Relaxed point defects in BiAlTe (Pnma)

Each is one defect in a periodic cell, named by the atoms that it adds and removes. Nearby atoms may have rearranged, and its site needn't be the most stable one. Unless it was free, the lattice is the bulk crystal's, which may come from another functional.

One Te vacancy (Al24Bi24Te23), relaxed in r2SCAN+rVV10:
71
Lattice="0 0 -10.8276 0 -12.6657 -21.6551 -16.7677 0 -21.6551" pbc="T T T"
Bi -16.187 -11.61 -47.82
Al -13.433 -11.61 -43.425
Bi -16.155 -7.357 -42.418
Bi -16.066 -11.61 -42.301
Al -11.435 -9.852 -41.551
Te -13.768 -9.522 -40.24
Al -13.906 -11.61 -38.543
Al -13.834 -7.407 -38.547
Te -11.436 -11.61 -37.49
Te -11.389 -7.422 -37.481
Bi -16.122 -7.446 -36.985
Bi -7.772 -11.61 -36.085
Al -11.287 -9.525 -35.788
Te -13.772 -5.277 -34.84
Al -5.476 -11.61 -34.551
Te -13.642 -9.653 -34.555
Bi -9 -9.551 -34.249
Al -13.866 -7.38 -33.137
Al -13.866 -3.175 -33.137
Te -5.312 -9.502 -32.872
Te -11.429 -7.44 -32.094
Bi -16.155 -3.198 -31.591
Bi -7.681 -11.61 -30.846
Bi -7.838 -7.378 -30.719
Al -11.283 -5.277 -30.434
Te -3.009 -11.61 -30.142
Te -13.733 -5.277 -29.371
Te -13.768 -1.033 -29.412
Al -5.492 -11.61 -29.161
Al -5.535 -7.402 -29.165
Bi -9.134 -9.615 -29.129
Bi -9.014 -5.277 -28.884
Al -13.834 -3.148 -27.719
Te -5.415 -9.503 -27.479
Te -11.389 -3.132 -26.653
Al -2.931 -9.498 -26.452
Bi -16.122 -3.109 -26.158
Bi -7.813 -7.397 -25.192
Bi -7.813 -3.158 -25.192
Al -11.298 -5.277 -25.007
Al -11.287 -1.03 -24.961
Te -3.028 -11.61 -24.78
Te -3.034 -7.394 -24.767
Al -5.485 -7.387 -23.703
Te -13.642 -0.901 -23.727
Bi -9.039 -5.277 -23.416
Bi -9 -1.004 -23.422
Bi -0.518 -9.547 -22.506
Te -5.362 -5.277 -22.034
Te -11.429 -3.114 -21.266
Al -2.838 -9.507 -21
Al -2.894 -5.277 -21.007
Bi -7.838 -3.177 -19.892
Al -11.435 -0.703 -19.896
Te -3.043 -7.388 -19.331
Te -3.043 -3.166 -19.331
Al -5.535 -3.153 -18.337
Bi -9.134 -0.94 -18.301
Bi -0.622 -9.505 -17.15
Bi -0.552 -5.277 -17.076
Te -5.376 -5.277 -16.662
Te -5.415 -1.052 -16.652
Al -2.902 -5.277 -15.605
Al -2.931 -1.056 -15.624
Te -3.034 -3.16 -13.939
Al -5.485 -3.168 -12.875
Bi -0.624 -5.277 -11.745
Bi -0.518 -1.008 -11.678
Te -5.312 -1.053 -11.217
Al -2.838 -1.047 -10.172
Bi -0.622 -1.05 -6.322
